Relaxed crystal structures

SmAuAs2 (P4/nmm), relaxed in r2SCAN+rVV10:
{"group": "P4/nmm", "origin": 2, "cell": {"a": 4.037, "c": 10.202}, "sites": [["Sm", "2c", 0.25, 0.25, 0.2694], ["Au", "2a", 0.75, 0.25, 0], ["As", "2b", 0.75, 0.25, 0.5], ["As", "2c", 0.25, 0.25, 0.8165]]}

NdAuAs2 (Pnma), relaxed in r2SCAN+rVV10:
{"group": "Pnma", "cell": {"a": 20.678, "b": 4.05, "c": 4.109}, "sites": [["Nd", "4c", 0.118, 0.25, 0.7205], ["Au", "4c", 0.2492, 0.25, 0.211], ["As", "4c", 0.0024, 0.25, 0.1955], ["As", "4c", 0.3402, 0.25, 0.7206]]}

NdAuAs2 (Cmme), relaxed in r2SCAN+rVV10:
{"group": "Cmme", "cell": {"a": 5.751, "b": 5.694, "c": 10.909}, "sites": [["Nd", "4g", 0, 0.25, 0.2796], ["Au", "4c", 0, 0, 0], ["As", "4b", 0.25, 0, 0.5], ["As", "4g", 0, 0.25, 0.8073]]}

ScAuSb2 (P-3m1), relaxed in r2SCAN+rVV10:
{"group": "P-3m1", "cell": {"a": 4.189, "c": 6.308}, "sites": [["Sc", "1a", 0, 0, 0], ["Au", "1b", 0, 0, 0.5], ["Sb", "2d", "1/3", "2/3", 0.2637]]}

LaAuSb2 (P4/nmm), relaxed in r2SCAN+rVV10:
{"group": "P4/nmm", "origin": 2, "cell": {"a": 4.382, "c": 11.154}, "sites": [["La", "2c", 0.25, 0.25, 0.2662], ["Sb", "2a", 0.75, 0.25, 0], ["Sb", "2b", 0.75, 0.25, 0.5], ["Au", "2c", 0.25, 0.25, 0.8063]]}

NdAuAs2 (I-4m2), relaxed in r2SCAN+rVV10:
{"group": "I-4m2", "cell": {"a": 4.193, "c": 10.538}, "sites": [["Nd", "2a", 0, 0, 0], ["Au", "2c", 0, 0.5, 0.25], ["As", "4e", 0, 0, 0.3841]]}

AcAuSb2 (P4/nmm), relaxed in r2SCAN+rVV10:
{"group": "P4/nmm", "origin": 2, "cell": {"a": 4.546, "c": 10.85}, "sites": [["Ac", "2c", 0.25, 0.25, 0.2535], ["Au", "2a", 0.75, 0.25, 0], ["Sb", "2b", 0.75, 0.25, 0.5], ["Sb", "2c", 0.25, 0.25, 0.8417]]}
